Relaxed structures: RbBe4As3

One point defect at a time was put into RbBe4As3: Be vacancy; As vacancy (4-fold site); Rb vacancy. The perfect cell has 32 atoms. Its lattice was held, and the atoms relaxed.

A neutral Be vacancy in RbBe4As3 (P4/mmm), 32-atom cell, relaxed in r2SCAN:
{"group": "Imm2", "cell": {"a": 7.565, "b": 7.565, "c": 20.137}, "sites": [["As", "4c", 0.2448, 0, 0.4979], ["As", "4c", 0.2474, 0, 0.0011], ["As", "4d", 0, 0.2492, 0.6329], ["As", "4d", 0, 0.2506, 0.867], ["As", "4d", 0, 0.2529, 0.1335], ["As", "4d", 0, 0.256, 0.3681], ["Be", "2a", 0, 0, 0.0761], ["Be", "2a", 0, 0, 0.5705], ["Be", "2a", 0, 0, 0.9257], ["Be", "2b", 0, 0.5, 0.0677], ["Be", "2b", 0, 0.5, 0.4307], ["Be", "2b", 0, 0.5, 0.5726], ["Be", "2b", 0, 0.5, 0.9275], ["Be", "8e", 0.2473, 0.2479, 0.4278], ["Be", "8e", 0.2489, 0.2538, 0.0715], ["Rb", "4c", 0.2481, 0, 0.7502], ["Rb", "4c", 0.2484, 0, 0.2518]]}

A neutral Be vacancy in RbBe4As3 (P4/mmm), 32-atom cell, relaxed in PBEsol:
{"group": "Imm2", "cell": {"a": 7.505, "b": 7.505, "c": 19.902}, "sites": [["As", "4c", 0.2416, 0, 0.4971], ["As", "4c", 0.2471, 0, 0.0011], ["As", "4d", 0, 0.2496, 0.6346], ["As", "4d", 0, 0.2512, 0.8654], ["As", "4d", 0, 0.2522, 0.3671], ["As", "4d", 0, 0.254, 0.135], ["Be", "2a", 0, 0, 0.0765], ["Be", "2a", 0, 0, 0.5713], ["Be", "2a", 0, 0, 0.9253], ["Be", "2b", 0, 0.5, 0.0672], ["Be", "2b", 0, 0.5, 0.4295], ["Be", "2b", 0, 0.5, 0.5725], ["Be", "2b", 0, 0.5, 0.928], ["Be", "8e", 0.2482, 0.2496, 0.4277], ["Be", "8e", 0.2489, 0.255, 0.0718], ["Rb", "4c", 0.2482, 0, 0.2514], ["Rb", "4c", 0.2487, 0, 0.7509]]}

A neutral Be vacancy in RbBe4As3 (P4/mmm), 32-atom cell, relaxed in r2SCAN+D3(BJ)-ATM:
{"group": "Imm2", "cell": {"a": 7.523, "b": 7.523, "c": 19.979}, "sites": [["As", "4c", 0.2441, 0, 0.4978], ["As", "4c", 0.2474, 0, 0.0011], ["As", "4d", 0, 0.2493, 0.6337], ["As", "4d", 0, 0.2506, 0.8663], ["As", "4d", 0, 0.2531, 0.1343], ["As", "4d", 0, 0.2548, 0.3675], ["Be", "2a", 0, 0, 0.0763], ["Be", "2a", 0, 0, 0.5708], ["Be", "2a", 0, 0, 0.9255], ["Be", "2b", 0, 0.5, 0.0679], ["Be", "2b", 0, 0.5, 0.4303], ["Be", "2b", 0, 0.5, 0.5728], ["Be", "2b", 0, 0.5, 0.9274], ["Be", "8e", 0.2475, 0.248, 0.4276], ["Be", "8e", 0.249, 0.254, 0.0717], ["Rb", "4c", 0.2482, 0, 0.7503], ["Rb", "4c", 0.2483, 0, 0.2516]]}

A neutral As vacancy (4-fold site) in RbBe4As3 (P4/mmm), 32-atom cell, spin-polarized, relaxed in r2SCAN:
{"group": "I4mm", "cell": {"a": 7.565, "c": 20.137}, "sites": [["As", "2a", 0, 0, 0.1319], ["As", "2a", 0, 0, 0.6341], ["As", "2a", 0, 0, 0.8665], ["As", "4b", 0, 0.5, 0.1346], ["As", "4b", 0, 0.5, 0.3667], ["As", "8c", 0.2471, 0.2471, 0.499], ["Be", "8d", 0, 0.2325, 0.426], ["Be", "8d", 0, 0.25, 0.9268], ["Be", "8d", 0, 0.2505, 0.5734], ["Be", "8d", 0, 0.2538, 0.0732], ["Rb", "8c", 0.2493, 0.2493, 0.7516]]}

A neutral As vacancy (4-fold site) in RbBe4As3 (P4/mmm), 32-atom cell, spin-polarized, relaxed in PBEsol:
{"group": "I4mm", "cell": {"a": 7.505, "c": 19.902}, "sites": [["As", "2a", 0, 0, 0.1328], ["As", "2a", 0, 0, 0.6355], ["As", "2a", 0, 0, 0.8637], ["As", "4b", 0, 0.5, 0.1364], ["As", "4b", 0, 0.5, 0.3654], ["As", "8c", 0.2472, 0.2472, 0.4987], ["Be", "8d", 0, 0.2339, 0.427], ["Be", "8d", 0, 0.2484, 0.9261], ["Be", "8d", 0, 0.2509, 0.5738], ["Be", "8d", 0, 0.2548, 0.0733], ["Rb", "8c", 0.2493, 0.2493, 0.7511]]}

A neutral As vacancy (4-fold site) in RbBe4As3 (P4/mmm), 32-atom cell, spin-polarized, relaxed in r2SCAN+D3(BJ)-ATM:
{"group": "I4mm", "cell": {"a": 7.523, "c": 19.979}, "sites": [["As", "2a", 0, 0, 0.1325], ["As", "2a", 0, 0, 0.635], ["As", "2a", 0, 0, 0.8658], ["As", "4b", 0, 0.5, 0.1354], ["As", "4b", 0, 0.5, 0.366], ["As", "8c", 0.247, 0.247, 0.4989], ["Be", "8d", 0, 0.2319, 0.4254], ["Be", "8d", 0, 0.2499, 0.9268], ["Be", "8d", 0, 0.2505, 0.5737], ["Be", "8d", 0, 0.2541, 0.0732], ["Rb", "8c", 0.25, 0.25, 0.2518]]}

A neutral Rb vacancy in RbBe4As3 (P4/mmm), 32-atom cell, relaxed in r2SCAN:
{"group": "I4/mmm", "cell": {"a": 7.565, "c": 20.137}, "sites": [["As", "4d", 0, 0.5, 0.25], ["As", "4e", 0, 0, 0.2484], ["As", "16m", 0.2491, 0.2491, 0.384], ["Be", "16n", 0, 0.2481, 0.3224], ["Be", "16n", 0, 0.2506, 0.1759], ["Rb", "2b", 0, 0, 0.5], ["Rb", "4c", 0, 0.5, 0]]}

A neutral Rb vacancy in RbBe4As3 (P4/mmm), 32-atom cell, relaxed in PBEsol:
{"group": "I4/mmm", "cell": {"a": 7.505, "c": 19.902}, "sites": [["As", "4d", 0, 0.5, 0.25], ["As", "4e", 0, 0, 0.2483], ["As", "16m", 0.2492, 0.2492, 0.3859], ["Be", "16n", 0, 0.2478, 0.3227], ["Be", "16n", 0, 0.2509, 0.1757], ["Rb", "2b", 0, 0, 0.5], ["Rb", "4c", 0, 0.5, 0]]}

A neutral Rb vacancy in RbBe4As3 (P4/mmm), 32-atom cell, relaxed in r2SCAN+D3(BJ)-ATM:
{"group": "I4/mmm", "cell": {"a": 7.523, "c": 19.979}, "sites": [["As", "4d", 0, 0.5, 0.25], ["As", "4e", 0, 0, 0.2486], ["As", "16m", 0.2495, 0.2495, 0.3849], ["Be", "16n", 0, 0.2482, 0.3228], ["Be", "16n", 0, 0.2505, 0.1757], ["Rb", "2b", 0, 0, 0.5], ["Rb", "4c", 0, 0.5, 0]]}
